Relaxed structures: Pmmn RuB2(001) on P42/mnm MgSb2O6(001)

5 cells of RuB2(001) on 3 of MgSb2O6(001), with [010] along [100]; the film is strained by +0.1% and −2.5% in the plane and +0.6% along its normal. The learned potential PET-MAD placed the film on the substrate, for up to three pairs of terminations. DFT then relaxed up to 6 Å on each side of the interface, with the rest of the substrate held and the rest of the film rigid, and the same atoms of each slab alone.

The interface (60 B, 12 Mg, 72 O, 30 Ru and 24 Sb atoms), relaxed in r2SCAN+rVV10:
198
Lattice="4.6503 0 0 0 13.9509 0 0 0 43.2" pbc="T T F"
O 1.28 1.277 6.607
O 3.373 3.37 6.604
O 1.28 5.928 6.607
O 3.373 8.02 6.604
O 1.28 10.578 6.607
O 3.373 12.67 6.604
Sb 0 0 7.043
Sb 0 4.65 7.043
Sb 0 9.3 7.043
Mg 2.325 2.324 8.218
Mg 2.325 6.974 8.218
Mg 2.325 11.624 8.218
O 3.736 0.913 8.519
O 0.914 3.735 8.519
O 3.736 5.564 8.519
O 0.914 8.385 8.519
O 3.736 10.214 8.519
O 0.914 13.035 8.519
O 1.405 1.403 10.016
O 3.245 3.246 10.015
O 1.405 6.054 10.016
O 3.245 7.896 10.015
O 1.405 10.704 10.016
O 3.245 12.547 10.015
Sb 0.001 4.649 10.055
Sb 0.001 9.299 10.055
Sb 0.001 13.949 10.055
O 3.729 0.924 11.52
Sb 2.326 2.325 11.514
O 0.923 3.727 11.521
O 3.729 5.574 11.52
Sb 2.326 6.975 11.514
O 0.923 8.378 11.521
O 3.729 10.225 11.52
Sb 2.326 11.625 11.514
O 0.923 13.028 11.521
Mg 0 0 13.083
O 1.437 1.437 13.083
O 3.213 3.213 13.083
Mg 0 4.65 13.083
O 1.437 6.087 13.083
O 3.213 7.864 13.083
Mg 0 9.301 13.083
O 1.437 10.737 13.083
O 3.213 12.514 13.083
Sb 2.325 2.325 14.634
Sb 2.325 6.975 14.634
Sb 2.325 11.626 14.634
O 3.729 0.921 14.669
O 0.921 3.729 14.669
O 3.729 5.571 14.669
O 0.921 8.38 14.669
O 3.729 10.221 14.669
O 0.921 13.03 14.669
O 1.404 1.404 16.125
O 3.246 3.246 16.125
O 1.404 6.055 16.125
O 3.246 7.896 16.125
O 1.404 10.705 16.125
O 3.246 12.547 16.125
Sb 0 0 16.16
Sb 0 4.65 16.16
Sb 0 9.301 16.16
O 3.762 0.888 17.71
Mg 2.325 2.325 17.71
O 0.888 3.762 17.71
O 3.762 5.539 17.71
Mg 2.325 6.975 17.71
O 0.888 8.412 17.71
O 3.762 10.189 17.71
Mg 2.325 11.626 17.71
O 0.888 13.063 17.71
O 1.415 1.395 19.245
O 3.258 3.28 19.249
Sb 0.009 0.001 19.251
Sb 0.017 4.681 19.268
O 1.408 6.076 19.305
O 3.244 7.9 19.329
Sb 0.005 9.292 19.285
O 1.417 10.675 19.297
O 3.237 12.547 19.292
O 3.722 0.919 20.706
Sb 2.349 2.357 20.696
O 0.905 3.71 20.741
O 0.866 12.964 20.743
O 3.712 5.538 20.783
Sb 2.329 6.974 20.82
O 0.893 8.359 20.809
O 3.735 10.222 20.797
Sb 2.329 11.624 20.769
O 1.386 1.344 22.042
O 1.419 5.933 22.258
O 1.445 10.729 22.305
Mg 4.628 13.947 22.332
O 3.194 3.052 22.372
O 3.115 12.605 22.354
Mg 4.601 4.527 22.456
O 3.126 7.811 22.465
Mg 4.606 9.317 22.493
Sb 2.244 1.796 23.71
Sb 2.145 6.71 23.913
Sb 2.198 11.677 23.888
O 3.907 0.917 24.01
O 1.05 3.274 24.076
O 3.874 5.671 24.051
O 1.004 8.47 24.055
O 3.878 10.701 24.096
O 1.432 13.934 24.133
Ru 0.224 0.297 25.805
Ru 0.247 5.883 25.838
Ru 0.255 11.397 25.835
Ru 0.227 3.126 25.885
Ru 0.257 8.663 25.861
B 1.699 1.703 26.6
B 1.717 4.51 26.63
B 1.706 7.271 26.649
B 3.434 7.323 26.649
B 1.738 10.055 26.638
B 3.386 12.865 26.6
B 3.437 1.706 26.666
B 3.409 4.494 26.666
B 3.434 10.04 26.696
B 1.683 12.843 26.65
B 1.131 0.277 27.744
B 3.959 0.295 27.755
B 1.113 3.107 27.771
B 3.95 3.103 27.807
B 1.138 5.886 27.782
B 3.97 5.879 27.766
B 1.122 8.681 27.78
B 3.98 8.684 27.813
B 1.14 11.474 27.775
B 3.973 11.464 27.765
Ru 2.521 1.691 28.659
Ru 2.539 4.491 28.689
Ru 2.557 7.283 28.673
Ru 2.537 10.066 28.686
Ru 2.573 12.857 28.672
Ru 0.221 0.302 29.855
Ru 0.215 3.092 29.868
Ru 0.225 5.883 29.864
Ru 0.22 8.674 29.873
Ru 0.226 11.465 29.86
B 1.645 1.704 30.718
B 3.45 1.692 30.719
B 1.645 4.494 30.718
B 3.45 4.482 30.719
B 1.645 7.284 30.718
B 3.45 7.272 30.719
B 1.645 10.074 30.718
B 3.45 10.062 30.719
B 1.645 12.864 30.718
B 3.45 12.853 30.719
B 1.127 0.294 31.843
B 3.969 0.31 31.844
B 1.127 3.084 31.843
B 3.969 3.1 31.844
B 1.127 5.875 31.843
B 3.969 5.89 31.844
B 1.127 8.665 31.843
B 3.969 8.68 31.844
B 1.127 11.455 31.843
B 3.969 11.471 31.844
Ru 2.547 1.697 32.697
Ru 2.547 4.487 32.697
Ru 2.547 7.277 32.697
Ru 2.547 10.067 32.697
Ru 2.547 12.857 32.697
Ru 0.224 0.306 33.882
Ru 0.224 3.096 33.882
Ru 0.224 5.886 33.882
Ru 0.224 8.676 33.882
Ru 0.224 11.466 33.882
B 1.624 1.7 34.763
B 3.473 1.7 34.763
B 1.624 4.491 34.763
B 3.473 4.49 34.763
B 1.624 7.281 34.763
B 3.473 7.28 34.763
B 1.624 10.071 34.763
B 3.473 10.07 34.763
B 1.624 12.861 34.763
B 3.473 12.861 34.763
B 1.065 0.304 35.932
B 4.031 0.303 35.928
B 1.065 3.094 35.932
B 4.031 3.094 35.928
B 1.065 5.884 35.932
B 4.031 5.884 35.928
B 1.065 8.675 35.932
B 4.031 8.674 35.928
B 1.065 11.465 35.932
B 4.031 11.464 35.928
Ru 2.548 1.701 36.603
Ru 2.548 4.491 36.603
Ru 2.548 7.281 36.603
Ru 2.548 10.071 36.603
Ru 2.548 12.861 36.603

The strained slab of Pmmn RuB2(001) alone (60 B and 30 Ru atoms), relaxed in r2SCAN+rVV10:
90
Lattice="4.6503 0 0 0 13.9509 0 0 0 24" pbc="T T F"
Ru 0.238 0.29 6.652
Ru 0.238 3.081 6.652
Ru 0.238 5.871 6.652
Ru 0.238 8.661 6.652
Ru 0.238 11.451 6.652
B 1.712 1.685 7.337
B 3.414 1.685 7.337
B 1.712 4.475 7.337
B 3.414 4.475 7.337
B 1.712 7.265 7.337
B 3.414 7.265 7.337
B 1.712 10.055 7.337
B 3.414 10.055 7.337
B 1.712 12.846 7.337
B 3.414 12.845 7.337
B 1.159 0.29 8.508
B 3.966 0.289 8.508
B 1.159 3.08 8.508
B 3.966 3.08 8.508
B 1.159 5.87 8.508
B 3.966 5.87 8.508
B 1.159 8.66 8.508
B 3.966 8.66 8.508
B 3.966 11.45 8.508
B 1.159 11.45 8.508
Ru 2.563 1.686 9.384
Ru 2.563 4.476 9.384
Ru 2.563 7.266 9.384
Ru 2.563 10.056 9.384
Ru 2.563 12.846 9.384
Ru 0.237 0.286 10.577
Ru 0.237 3.077 10.577
Ru 0.237 5.867 10.577
Ru 0.237 8.657 10.577
Ru 0.237 11.447 10.577
B 1.66 1.688 11.437
B 3.465 1.677 11.438
B 1.66 4.478 11.437
B 3.465 4.467 11.438
B 1.66 7.269 11.437
B 3.465 7.257 11.438
B 3.465 10.047 11.438
B 1.66 10.059 11.437
B 1.66 12.849 11.437
B 3.465 12.837 11.438
B 1.142 0.279 12.562
B 3.985 0.294 12.563
B 1.142 3.069 12.562
B 3.985 3.085 12.563
B 1.142 5.859 12.562
B 3.985 5.875 12.563
B 1.142 8.649 12.562
B 3.985 8.665 12.563
B 1.142 11.44 12.562
B 3.985 11.455 12.563
Ru 2.563 1.681 13.416
Ru 2.563 4.471 13.416
Ru 2.563 7.262 13.416
Ru 2.563 10.052 13.416
Ru 2.563 12.842 13.416
Ru 0.24 0.29 14.601
Ru 0.24 3.08 14.601
Ru 0.24 5.87 14.601
Ru 0.24 8.661 14.601
Ru 0.24 11.451 14.601
B 1.64 1.685 15.482
B 3.488 1.685 15.482
B 1.64 4.475 15.482
B 3.488 4.475 15.482
B 1.64 7.265 15.482
B 3.488 7.265 15.482
B 1.64 10.056 15.482
B 3.488 10.055 15.482
B 1.64 12.846 15.482
B 3.488 12.845 15.482
B 4.047 0.288 16.647
B 4.047 3.078 16.647
B 4.047 5.869 16.647
B 4.047 8.659 16.647
B 4.047 11.449 16.647
B 1.08 0.288 16.651
B 1.08 3.079 16.651
B 1.08 5.869 16.651
B 1.08 8.659 16.651
B 1.08 11.449 16.651
Ru 2.563 1.685 17.322
Ru 2.563 4.475 17.322
Ru 2.563 7.266 17.322
Ru 2.563 10.056 17.322
Ru 2.563 12.846 17.322
